Relaxed crystal structures

Mn2S3 (R-3c), relaxed in r2SCAN:
{"group": "R-3c", "cell": {"a": 6.137, "c": 16.583}, "sites": [["Mn", "12c", 0, 0, 0.155], ["S", "18e", 0.3102, 0, 0.25]]}

Mn3AsS2 (Cmcm), relaxed in r2SCAN:
{"group": "Cmcm", "cell": {"a": 10.868, "b": 6.4, "c": 5.956}, "sites": [["Mn", "4a", 0, 0, 0], ["Mn", "8e", 0.3288, 0, 0], ["As", "4c", 0, 0.3419, 0.25], ["S", "8g", 0.3329, 0.3392, 0.25]]}

Mn3AsS2 (Immm), relaxed in r2SCAN:
{"group": "Immm", "cell": {"a": 3.609, "b": 11.085, "c": 5.259}, "sites": [["As", "2a", 0, 0, 0], ["S", "4g", 0, 0.3311, 0], ["Mn", "2c", 0.5, 0.5, 0], ["Mn", "4h", 0, 0.3303, 0.5]]}

Mn5S6 (C2/m), relaxed in r2SCAN:
{"group": "C2/m", "cell": {"a": 6.114, "b": 3.617, "c": 18.037, "beta": 91.5}, "sites": [["Mn", "2a", 0, 0, 0], ["Mn", "4i", 0.3176, 0, 0.8307], ["Mn", "4i", 0.3423, 0, 0.3422], ["S", "4i", 0.0241, 0, 0.2503], ["S", "4i", 0.3213, 0, 0.5938], ["S", "4i", 0.3409, 0, 0.0842]]}

Mn5S6 (C2/m), relaxed in r2SCAN:
{"group": "C2/m", "cell": {"a": 6.183, "b": 10.828, "c": 6.157, "beta": 108.56}, "sites": [["Mn", "4g", 0, 0.1682, 0], ["Mn", "2c", 0, 0, 0.5], ["Mn", "4h", 0, 0.3329, 0.5], ["S", "4i", 0.2391, 0, 0.2588], ["S", "8j", 0.2555, 0.329, 0.2518]]}

Ni2MnS2 (P-3m1), relaxed in r2SCAN:
{"group": "P-3m1", "cell": {"a": 3.688, "c": 5.914}, "sites": [["Mn", "1a", 0, 0, 0], ["S", "2d", "1/3", "2/3", 0.2494], ["Ni", "2d", "1/3", "2/3", 0.633]]}

NiMnS2 (P3m1), relaxed in r2SCAN:
{"group": "P3m1", "cell": {"a": 3.653, "c": 5.723}, "sites": [["Mn", "1a", 0, 0, 0], ["S", "1b", "1/3", "2/3", 0.2143], ["S", "1c", "2/3", "1/3", 0.7232], ["Ni", "1b", "1/3", "2/3", 0.5938]]}

Mn3S4 (P-1), relaxed in r2SCAN:
{"group": "P-1", "cell": {"a": 3.69, "b": 6.066, "c": 6.493, "alpha": 64.99, "beta": 76.34, "gamma": 83.93}, "sites": [["Mn", "1a", 0, 0, 0], ["Mn", "2i", 0.3115, 0.2893, 0.4636], ["S", "2i", 0.1131, 0.4489, 0.7449], ["S", "2i", 0.3914, 0.0335, 0.2642]]}

NiMnS2 (Pnnm), relaxed in r2SCAN:
{"group": "Pnnm", "cell": {"a": 5.78, "b": 6.082, "c": 3.529}, "sites": [["Mn", "2a", 0, 0, 0], ["Ni", "2d", 0, 0.5, 0.5], ["S", "4g", 0.2347, 0.3379, 0]]}
